Relaxed surfaces of Cs3SiF7 (P4/mbm)

Miller indices refer to the conventional cell with roughly a = 8.2 Å, c = 6.1 Å. A slab's termination, or an adsorbate's site, needn't be the most stable one. Unless it was free, the lattice is the bulk crystal's, which may come from another functional.

A (001) slab (12 Cs, 28 F and 4 Si atoms), relaxed in r2SCAN+rVV10:
44
Lattice="8.1349 0 0 0 8.1349 0 0 0 28.6546" pbc="T T F"
Cs 2.63 1.884 8.344
F 4.067 4.067 8.278
Cs 5.505 6.251 8.344
F 4.935 0.813 9.992
F 3.2 7.322 9.992
F 0.844 3.198 10.081
F 7.291 4.937 10.081
Si 4.067 0 11.202
F 2.89 1.226 11.214
F 5.245 6.909 11.214
F 6.936 2.879 11.294
Si 0 4.067 11.257
Cs 4.067 4.067 11.311
F 1.199 5.255 11.294
Cs 0 0 11.385
F 4.932 0.831 12.407
F 3.203 7.304 12.407
F 0.848 3.213 12.488
F 7.287 4.922 12.488
F 0 0 14.269
Cs 2.518 1.552 14.329
Cs 6.586 2.516 14.326
Cs 1.549 5.619 14.326
Cs 5.617 6.583 14.329
F 4.067 4.067 14.386
F 4.915 0.855 16.166
F 0.865 3.236 16.247
F 7.27 4.898 16.247
F 3.22 7.28 16.166
Cs 0 0 17.343
Cs 4.067 4.067 17.27
Si 4.067 0 17.397
F 2.869 1.188 17.361
F 6.958 2.842 17.441
F 1.177 5.293 17.441
F 5.266 6.947 17.361
Si 0 4.067 17.452
F 4.912 0.869 18.574
F 3.223 7.266 18.574
F 0.868 3.255 18.663
F 7.267 4.88 18.663
Cs 6.698 2.183 20.311
Cs 1.437 5.952 20.311
F 0 0 20.376

A (111) slab (18 Cs, 42 F and 6 Si atoms), relaxed in r2SCAN+rVV10 with the first 26 atoms held:
66
Lattice="10.1904 0 0 3.6963 9.4963 0 0 0 28.971" pbc="T T F"
Cs 2.648 2.614 12.387
Cs 6.494 4.441 12.387
Cs 10.34 6.268 12.387
Cs 13.437 9.189 12.387
F 9.789 3.21 12.787
F 5.538 7.272 13.25
F 7.896 7.431 13.662
F 6.542 9.411 13.662
Cs 5.895 0.547 14.002
F 8.339 2.218 14.433
F 10.697 1.78 14.485
F 4.646 3.177 14.485
Si 9.741 3.177 14.485
F 11.143 4.136 14.538
F 8.785 4.575 14.485
Si 6.494 7.925 14.485
F 11.589 7.925 14.485
Cs 3.396 5.807 14.969
F 6.446 6.439 15.309
F 5.092 8.42 15.309
F 7.45 8.579 15.721
F 9.693 3.144 16.184
Cs 9.142 0.086 16.584
Cs 2.798 1.913 16.584
Cs 6.643 3.74 16.584
Cs 9.741 6.661 16.584
Cs 6.205 4.957 8.334
Cs 3.623 8.732 8.334
F 3.318 5.753 8.587
F 5.606 0.35 9.101
F 7.983 0.531 9.502
F 6.638 2.498 9.502
Cs 9.645 3.112 9.882
F 1.197 0.76 10.242
F 8.086 5.588 10.242
Si 6.553 0.997 10.307
F 4.217 4.327 10.301
F 1.857 4.754 10.257
Si 3.251 5.707 10.29
F 4.676 6.682 10.307
F 12.505 7.108 10.301
Cs 7.191 8.402 10.754
F 5.174 1.508 11.165
F 10.226 9.023 11.165
F 7.527 1.663 11.547
F 3.231 5.694 11.99
F 6.116 0.698 16.917
F 1.911 4.791 17.521
F 4.273 4.962 17.943
F 2.927 6.931 17.943
Cs 6.002 7.589 18.281
F 8.337 9.186 18.539
Si 6.017 0.63 18.623
F 5.073 2.036 18.573
F 10.68 8.737 18.573
F 7.449 1.61 18.694
F 0.662 0.566 18.828
F 7.711 5.159 18.828
Si 2.863 5.442 18.776
Cs 10.001 3.355 19.159
F 2.839 3.971 19.586
F 11.673 5.954 19.586
F 3.854 6.12 20.005
F 6.022 0.634 20.305
Cs 5.803 3.906 20.484
Cs 12.688 8.739 20.484

A (100) slab (12 Cs, 28 F and 4 Si atoms), relaxed in r2SCAN+rVV10:
44
Lattice="6.1373 0 0 0 8.1349 0 0 0 31.7129" pbc="T T F"
Cs 3.069 5.627 8.215
F 0 5.379 8.514
F 1.205 3.308 8.86
F 4.933 3.308 8.86
Si 0 4.141 9.692
F 3.069 7.924 9.841
Cs 0 0.045 9.961
F 1.203 4.992 10.554
F 4.934 4.992 10.554
F 0 2.946 10.909
Cs 3.069 2.448 11.181
Cs 3.069 6.495 12.338
F 0 6.892 12.68
F 1.201 0.813 12.972
F 4.937 0.813 12.972
Cs 0 4.014 13.804
F 3.069 3.973 13.792
Si 0 8.118 13.848
F 1.204 7.29 14.712
F 4.933 7.29 14.712
F 0 1.203 15.018
Cs 3.069 1.535 15.384
Cs 3.069 5.602 16.329
F 0 5.27 16.695
F 1.204 3.222 17.001
F 4.933 3.222 17.001
Si 0 4.05 17.865
F 3.069 8.04 17.921
Cs 0 8.081 17.908
F 1.201 4.881 18.741
F 4.937 4.881 18.741
F 0 2.824 19.033
Cs 3.069 2.428 19.375
Cs 3.069 6.515 20.532
F 0 7.013 20.804
F 1.203 0.925 21.159
F 4.934 0.925 21.159
Cs 0 4.112 21.752
F 3.069 3.856 21.872
Si 0 0.073 22.021
F 1.205 7.375 22.853
F 4.933 7.375 22.853
F 0 1.312 23.199
Cs 3.069 1.56 23.498

A (110) slab (12 Cs, 28 F and 4 Si atoms), relaxed in r2SCAN+rVV10:
44
Lattice="6.1373 0 0 0 11.5045 0 0 0 27.8845" pbc="T T F"
F 3.069 0.265 8.442
Cs 0 11.296 8.56
Cs 3.069 2.898 8.786
F 0 2.87 9.227
F 1.201 8.759 9.964
F 4.936 8.759 9.964
F 1.204 1.668 10.916
F 4.934 1.668 10.916
Si 0 2.874 10.933
F 1.213 4.058 10.944
F 4.924 4.058 10.944
Cs 3.069 6.477 10.951
F 0 6.935 10.983
Si 0 8.607 11.146
Cs 3.069 10.81 11.177
F 0 10.303 11.346
F 1.206 8.492 12.35
F 4.932 8.492 12.35
F 0 2.85 12.626
Cs 3.069 2.863 13.205
Cs 0 5.78 13.789
F 3.069 5.771 13.784
Cs 0 0.028 14.095
F 3.069 0.019 14.101
Cs 3.069 8.615 14.679
F 0 8.603 15.259
F 1.206 2.74 15.535
F 4.932 2.74 15.535
F 0 4.55 16.538
Si 0 2.855 16.738
Cs 3.069 5.058 16.708
Cs 3.069 0.725 16.933
F 0 1.183 16.902
F 1.213 9.81 16.941
F 4.924 9.81 16.941
F 1.204 7.42 16.969
F 4.934 7.42 16.969
Si 0 8.626 16.951
F 1.201 3.006 17.921
F 4.936 3.006 17.921
F 0 8.622 18.657
Cs 3.069 8.65 19.099
Cs 0 5.543 19.324
F 3.069 6.018 19.442

A (201) slab (24 Cs, 56 F and 8 Si atoms), relaxed in r2SCAN+rVV10:
88
Lattice="8.1349 0 0 0 14.7256 0 0 0 29.9418" pbc="T T F"
F 4.937 4.707 8.577
F 7.224 11.846 8.608
F 7.999 2.654 8.659
F 1.184 13.067 8.943
F 2.863 5.911 8.972
Cs 5.566 1.81 9.268
Cs 6.653 9.067 9.518
Cs 0.035 5.009 9.897
Si 4.073 5.203 9.904
F 4.934 6.708 9.92
Si 8.119 12.416 9.91
F 7.236 13.873 9.905
F 3.225 3.742 9.991
F 0.835 10.931 9.991
Cs 4.085 12.553 10.125
Cs 1.527 1.173 10.152
Cs 2.486 8.513 10.308
F 5.275 4.548 10.931
F 6.936 11.74 10.966
F 3.246 5.749 11.321
F 0.834 12.957 11.301
F 4.097 0.262 11.505
F 0.044 7.803 11.518
F 4.889 9.706 11.833
F 7.265 2.332 11.912
F 1.19 3.524 12.274
F 2.848 10.872 12.268
Cs 5.681 6.797 12.888
Cs 6.601 14.2 12.891
Cs 4.077 2.866 13.177
Si 4.072 10.225 13.246
F 4.893 11.709 13.182
F 0.851 1.386 13.295
Si 8.134 2.854 13.271
F 7.289 4.334 13.252
F 3.244 8.742 13.29
Cs 0.036 10.278 13.331
Cs 1.563 6.266 13.677
Cs 2.486 13.695 13.686
F 5.299 9.579 14.206
F 6.949 2.192 14.286
F 0.858 3.386 14.643
F 3.242 10.742 14.63
F 4.076 5.43 14.943
F 0.008 12.787 14.999
F 4.925 0.104 15.299
F 7.309 7.474 15.312
F 2.882 1.299 15.655
F 1.232 8.638 15.736
Cs 6.554 4.522 16.256
Cs 5.631 11.95 16.265
F 4.919 2.105 16.647
Cs 4.103 7.938 16.611
Si 4.066 0.636 16.671
Si 0.004 7.991 16.696
F 7.312 9.475 16.652
F 3.222 13.882 16.689
Cs 0.01 0.625 16.765
F 0.826 6.508 16.76
Cs 2.534 4.016 17.05
Cs 1.613 11.419 17.054
F 6.915 7.344 17.674
F 5.257 14.692 17.667
F 3.198 1.159 18.03
F 0.822 8.51 18.109
F 0.03 3.229 18.437
F 4.112 10.413 18.424
F 4.901 5.259 18.641
F 7.314 12.467 18.621
F 2.868 6.476 18.976
F 1.208 13.669 19.01
Cs 6.554 9.703 19.633
Cs 5.595 2.318 19.79
Cs 0.018 5.663 19.816
F 3.169 4.343 20.036
Si 4.051 5.8 20.031
F 4.903 7.285 19.951
F 0.867 11.508 20.022
Si 0.006 13.014 20.038
Cs 4.102 13.207 20.045
F 7.292 14.474 19.951
Cs 2.585 9.15 20.423
Cs 1.499 1.681 20.673
F 5.252 5.149 20.999
F 6.931 12.306 20.969
F 3.932 0.837 21.282
F 3.156 6.37 21.334
F 0.87 13.509 21.365
